Relaxed structures: Ti3InS6

In Ti3InS6, one S atom in 18 (site 1 of 3) was replaced by P or As. All runs used one cell of 30 atoms, in which the atoms and the lattice relaxed.

P substituting for S (site 1 of 3) in Ti3InS6 (P-3m1), 1 in 18, relaxed in r2SCAN+rVV10:
{"group": "P31m", "cell": {"a": 5.919, "c": 19.458}, "sites": [["In", "3c", 0, 0.3345, 0.0098], ["P", "1a", 0, 0, 0.1262], ["S", "1a", 0, 0, 0.4268], ["S", "1a", 0, 0, 0.721], ["S", "2b", "1/3", "2/3", 0.1324], ["S", "2b", "1/3", "2/3", 0.4268], ["S", "2b", "1/3", "2/3", 0.7209], ["S", "3c", 0, 0.6663, 0.2771], ["S", "3c", 0, 0.6667, 0.5711], ["S", "3c", 0, 0.6672, 0.8664], ["Ti", "3c", 0, 0.3257, 0.2066], ["Ti", "3c", 0, 0.3333, 0.4989], ["Ti", "3c", 0, 0.3334, 0.7921]]}

P substituting for S (site 1 of 3) in Ti3InS6 (P-3m1), 1 in 18, relaxed in rVV10:
{"group": "P31m", "cell": {"a": 5.988, "c": 19.526}, "sites": [["In", "3c", 0, 0.3341, 0.0068], ["P", "1a", 0, 0, 0.1289], ["S", "1a", 0, 0, 0.4267], ["S", "1a", 0, 0, 0.7189], ["S", "2b", "1/3", "2/3", 0.1341], ["S", "2b", "1/3", "2/3", 0.4267], ["S", "2b", "1/3", "2/3", 0.7188], ["S", "3c", 0, 0.6664, 0.2797], ["S", "3c", 0, 0.6667, 0.5718], ["S", "3c", 0, 0.6672, 0.8653], ["Ti", "3c", 0, 0.3254, 0.2089], ["Ti", "3c", 0, 0.3333, 0.4993], ["Ti", "3c", 0, 0.3334, 0.7902]]}

As substituting for S (site 1 of 3) in Ti3InS6 (P-3m1), 1 in 18, relaxed in r2SCAN+rVV10:
{"group": "P31m", "cell": {"a": 5.926, "c": 19.493}, "sites": [["As", "1a", 0, 0, 0.1205], ["In", "3c", 0, 0.3453, 0.007], ["S", "1a", 0, 0, 0.4275], ["S", "1a", 0, 0, 0.721], ["S", "2b", "1/3", "2/3", 0.1342], ["S", "2b", "1/3", "2/3", 0.4275], ["S", "2b", "1/3", "2/3", 0.7209], ["S", "3c", 0, 0.6667, 0.5714], ["S", "3c", 0, 0.6677, 0.8661], ["S", "3c", 0, 0.6691, 0.2781], ["Ti", "3c", 0, 0.3334, 0.2082], ["Ti", "3c", 0, 0.3334, 0.4994], ["Ti", "3c", 0, 0.3335, 0.7918]]}

As substituting for S (site 1 of 3) in Ti3InS6 (P-3m1), 1 in 18, relaxed in rVV10:
{"group": "P31m", "cell": {"a": 5.994, "c": 19.593}, "sites": [["As", "1a", 0, 0, 0.1233], ["In", "3c", 0, 0.3423, 0.0039], ["S", "1a", 0, 0, 0.4276], ["S", "1a", 0, 0, 0.7186], ["S", "2b", "1/3", "2/3", 0.1363], ["S", "2b", "1/3", "2/3", 0.4276], ["S", "2b", "1/3", "2/3", 0.7185], ["S", "3c", 0, 0.6667, 0.5721], ["S", "3c", 0, 0.6677, 0.8644], ["S", "3c", 0, 0.6697, 0.281], ["Ti", "3c", 0, 0.3334, 0.4999], ["Ti", "3c", 0, 0.3335, 0.7895], ["Ti", "3c", 0, 0.3346, 0.2111]]}
